In2H2I3Br (Fmm2)

This crystal was derived from TlHBr2 (I4/mcm; itself a constructed crystal) by replacing 75% of the Br by I in an ordered pattern, then replacing Tl by In.

Our DFT code relaxed the cell in r2SCAN, with our DFT code's soft PAW datasets, plane waves to 500 eV, Gaussian smearing of 0.02 eV. That geometry also served for the hybrid HSE06 (VASP). A copy was also relaxed with PBEsol (our DFT code) and the machine-learned potential PET-OMat-S.

Computing times, on virtual CPUs of a shared AMD EPYC server
Method | k-points | One run
r2SCAN (our DFT code) | 5×5×5 | 97 s on 1 CPU
PBEsol (our DFT code) | 5×5×5 | 49 s on 1 CPU
rSCAN (GPAW) | 5×5×5 | not given
MS1 (VASP) | 5×5×5 | not given
HSE06 (VASP) | 3×3×3 | not given
PET-OMat-S | n/a | under 1 s on 1 CPU
One run is the wall time to compute the 8-atom cell from scratch, at fixed geometry with those k-points, plus any analysis of its bands, orbitals and charges, which differs between methods.

Spin-orbit coupling is left out of the properties listed below, though the crystal holds I. The formation energy's elemental references include the Br2 molecule and the I2 molecule.

Orthorhombic, Fmm2 (No. 42), with a = 8.035 Å, b = 11.311 Å, c = 11.367 Å
H 4a (0, 0, 0.0253), 4a (0, 0, 0.4868)
I 4a (0, 0, 0.8332), 8c (0, 0.1684, 0.4883)
Br 4a (0, 0, 0.1606)
In 8b (1/4, 1/4, 0.2587)

In has 2 Br at 3.64 and 6 I at 3.42 to 3.79 Å.

At 0 K, r2SCAN finds a vibration that is very soft or unstable.

Band gap (eV): r2SCAN gives 1.43, HSE06 gives 1.67, PBEsol gives 0.64
Formation energy (eV/atom): r2SCAN gives −0.423, PBEsol gives −0.412, PET-OMat-S gives −0.396
Volume per atom (Å³): r2SCAN gives 32.28, PBEsol gives 29.70, PET-OMat-S gives 33.91
Harmonic-mean electron mass (m_e): r2SCAN gives 0.281, PBEsol gives 0.215
Harmonic-mean hole mass (m_e): r2SCAN gives 0.42, PBEsol gives 0.34
Mean electronic permittivity: r2SCAN gives 5.40
Highest TO phonon at Γ (cm⁻¹): r2SCAN gives 1436, PBEsol gives 1168, PET-OMat-S gives 1352

In r2SCAN the gap is direct; the valence edge is mainly I p and In s; the conduction edge is mainly In p. The cohesive energies that follow leave out zero-point motion and spin-orbit coupling. Auxiliary-field quantum Monte Carlo (AFQMC, in our DFT code with VASP) gives a cohesive energy of 2.27 ± 0.09 eV/atom at the r2SCAN geometry, while PBEsol gives 2.31, r2SCAN gives 2.13, Hartree-Fock gives 1.13 and the RPA on Hartree-Fock's orbitals gives 1.97.